Relaxed surfaces of SMg (Cm)

Miller indices refer to the conventional cell with roughly a = 10.4 Å, b = 10.4 Å, c = 26.3 Å, beta = 90.0°. A slab's termination, or an adsorbate's site, needn't be the most stable one. Unless it was free, the lattice is the bulk crystal's, which may come from another functional.

A (001) slab (39 Mg and 39 S atoms), relaxed in r2SCAN with the first 46 atoms held:
78
Lattice="7.3481 0 0 -0.0125 7.348 0 0 0 38.1265" pbc="T T F"
S 1.843 1.846 12.376
S 5.511 1.857 12.422
S 1.848 5.515 12.422
Mg 0.13 0.13 12.478
Mg 3.554 0.14 12.549
Mg 0.134 3.554 12.549
Mg 3.555 3.561 12.512
S 3.751 3.757 14.929
S 7.266 7.279 14.875
S 7.338 3.686 15.009
S 3.674 7.344 15.009
Mg 5.523 1.825 15.308
Mg 1.816 5.526 15.308
Mg 1.787 1.79 15.352
Mg 5.536 5.546 15.523
S 1.88 1.883 17.763
S 5.45 1.89 17.764
S 1.881 5.454 17.764
Mg 3.667 0.001 17.911
Mg -0.005 3.667 17.911
Mg 3.665 3.671 17.924
S 5.451 5.46 17.882
Mg 1.792 1.795 20.383
Mg 5.54 1.793 20.351
Mg 1.783 5.543 20.351
Mg 5.529 5.538 20.422
S 3.661 0 20.469
S -0.007 3.661 20.469
S 3.653 3.659 20.502
S 7.332 7.344 20.546
Mg 3.657 3.663 23.03
Mg 7.338 3.664 23.041
Mg 3.651 7.345 23.041
Mg 7.332 7.344 23.019
S 1.833 1.836 23.11
S 5.494 1.836 23.101
S 1.827 5.498 23.101
S 5.487 5.497 23.1
Mg 1.827 1.831 25.64
Mg 5.5 1.831 25.637
Mg 1.821 5.503 25.637
Mg 5.493 5.503 25.637
S 3.662 3.668 25.733
S 7.333 3.669 25.725
S 3.656 7.339 25.725
S 7.327 7.339 25.723
S 5.511 5.521 7.045
S 1.843 1.846 7.225
S 5.518 1.846 7.2
S 1.837 5.521 7.2
Mg 0.014 0.014 7.372
Mg 3.679 0.014 7.387
Mg 0.008 3.679 7.387
Mg 3.673 3.679 7.375
Mg 5.509 5.519 9.541
Mg 1.846 1.849 9.816
Mg 5.515 1.849 9.881
S 3.718 3.725 9.888
S 7.309 3.727 9.905
Mg 1.84 5.518 9.881
S 3.714 7.315 9.905
S 7.303 7.316 9.889
S 1.826 1.829 28.273
S 5.501 1.829 28.274
Mg 3.661 3.667 28.345
Mg 7.334 3.667 28.346
S 1.82 5.505 28.274
S 5.495 5.504 28.275
Mg 3.655 7.341 28.346
Mg 7.328 7.341 28.342
Mg 1.827 1.83 30.773
Mg 5.501 1.83 30.773
Mg 1.82 5.504 30.773
Mg 5.495 5.504 30.774
S 3.661 3.667 30.974
S 7.335 3.667 30.974
S 3.654 7.341 30.974
S 7.329 7.341 30.974

A (001) slab (39 Mg and 39 S atoms), relaxed in r2SCAN with the first 47 atoms held:
78
Lattice="7.3481 0 0 -0.0125 7.348 0 0 0 38.1948" pbc="T T F"
S 1.88 1.883 12.548
S 5.45 1.89 12.549
S 1.881 5.454 12.549
Mg 3.667 0.001 12.695
Mg -0.005 3.667 12.695
Mg 3.665 3.671 12.708
S 5.451 5.46 12.667
Mg 5.54 1.793 15.135
Mg 1.783 5.543 15.135
Mg 1.792 1.795 15.167
Mg 5.529 5.538 15.206
S 3.661 0 15.253
S -0.007 3.661 15.253
S 3.653 3.659 15.286
S 7.332 7.344 15.33
Mg 3.657 3.663 17.814
Mg 7.338 3.664 17.826
Mg 3.651 7.345 17.826
Mg 7.332 7.344 17.803
S 1.833 1.836 17.894
S 5.494 1.836 17.885
S 1.827 5.498 17.885
S 5.487 5.497 17.884
Mg 1.827 1.831 20.424
Mg 5.5 1.831 20.421
Mg 1.821 5.503 20.421
Mg 5.493 5.503 20.421
S 3.662 3.668 20.518
S 7.333 3.669 20.509
S 3.656 7.339 20.509
S 7.327 7.339 20.507
Mg 3.659 3.665 23.047
Mg 7.336 3.665 23.047
Mg 3.653 7.343 23.047
Mg 7.33 7.343 23.043
S 1.826 1.829 23.113
S 5.501 1.829 23.133
S 1.82 5.504 23.133
S 5.495 5.505 23.125
Mg 1.826 1.83 25.641
Mg 5.495 5.504 25.635
S 0.001 0.001 25.748
Mg 5.501 1.83 25.678
S 3.653 3.659 25.749
Mg 1.82 5.504 25.678
S 3.659 0.001 25.751
S -0.005 3.659 25.751
S 1.834 1.838 6.584
S 5.503 1.846 6.912
S 1.837 5.506 6.912
Mg 0.185 0.186 7.271
Mg 3.47 0.201 7.347
Mg 0.195 3.471 7.347
Mg 3.479 3.485 7.31
S 7.301 7.313 9.637
S 3.672 0.002 9.749
S -0.004 3.672 9.749
S 3.71 3.716 9.682
Mg 5.517 1.824 10.102
Mg 1.814 5.52 10.102
Mg 1.78 1.783 10.201
Mg 5.536 5.545 10.298
S 1.827 1.83 28.294
S 5.501 1.83 28.298
S 1.821 5.504 28.298
S 5.495 5.504 28.284
Mg 3.66 3.666 28.367
Mg 7.336 3.666 28.368
Mg 3.654 7.342 28.368
Mg 7.329 7.342 28.367
Mg 1.827 1.83 30.791
Mg 5.501 1.83 30.798
Mg 1.821 5.504 30.798
Mg 5.495 5.504 30.787
S 3.661 3.668 30.994
S 7.334 3.668 30.994
S 3.655 7.34 30.994
S 7.328 7.34 30.994
